Orthorhombic Zn2CrS4 from first principles

This crystal was built from Cu2CrS4 (I-42m; itself a constructed crystal) by replacing Cu by Zn, then rearranging the Cr and Zn atoms into a pattern of space group Aem2.

How was it computed?
The geometry is from rev-vdW-DF2 (VASP, 500 eV cutoff) under symmetry constraints.

Computing times, on virtual CPUs of a shared AMD EPYC server
Method | k-points | One run
rev-vdW-DF2 (VASP) | 5×5×4 | not given
r2SCAN+rVV10 (VASP) | 5×5×4 | not given
HSE06 (VASP) | 3×3×2 | not given
PBEsol+DMFT (w2dynamics) | 6×6×4 | 15 min on 8 CPUs
One run is the wall time to compute the 14-atom cell from scratch, at fixed geometry with those k-points, plus any analysis of its bands, orbitals and charges, which differs between methods. DMFT's k-points and times are for primitive cells, which can have fewer atoms, and one run covers its bands and all the iterations of its loop.

The formation energy's elemental references include the S8 molecule. The density of states is a broadened average over interpolated bands, and can be 20% or more from the value at the Fermi level itself. Bulk Zn2CrS4 (Aem2 order) was computed with parallel spins. At its relaxed geometry under rev-vdW-DF2, one antiparallel start ends about 165 meV per magnetic atom higher, and no other order was tried.

Where are the atoms?
The crystal is orthorhombic (Aem2). Its primitive cell in fractional coordinates:
a, b, c = 6.187, 6.187, 7.821 Å; α, β, γ = 90°, 90°, 77.42°
S 0.8843 0.3793 0.0161
S 0.3843 0.8793 0.4839
S 0.3904 0.3904 0.2264
S 0.8581 0.8581 0.7557
S 0.3793 0.8843 0.0161
S 0.8793 0.3843 0.4839
S 0.8904 0.8904 0.2736
S 0.3581 0.3581 0.7443
Zn 0.989 0.989 0.9989
Zn 0.489 0.489 0.5011
Zn 0.239 0.739 0.75
Zn 0.739 0.239 0.75
Cr 0.76 0.26 0.25
Cr 0.26 0.76 0.25

What is known of its stability?
In rev-vdW-DF2 another ordering, of space group Fmm2, lies 94 meV/atom lower.

What does the calculation predict?
Property | rev-vdW-DF2
Formation energy (eV/atom) | −0.495
Spin moment per atom (μB) | 0.29
Volume per atom (Å³) | 20.87
Density of states within 0.4 eV of E_F (states/eV per atom) | 0.31

It has no band gap in rev-vdW-DF2, and the states at the Fermi level are mainly Cr d and S p. Dynamical mean-field theory (PBEsol+DMFT in w2dynamics; U = 4.5 eV and J = 0.7 eV on Cr d; a static U of 3 eV on S p) describes the paramagnet at 600 K. Such results depend on U and J, and some true Mott insulators stay metals. The paramagnet is a bad metal, in which d electrons of Cr scatter too strongly to form quasiparticles, so it has no mass enhancement. It has unscreened d moments of up to 2.1 μB.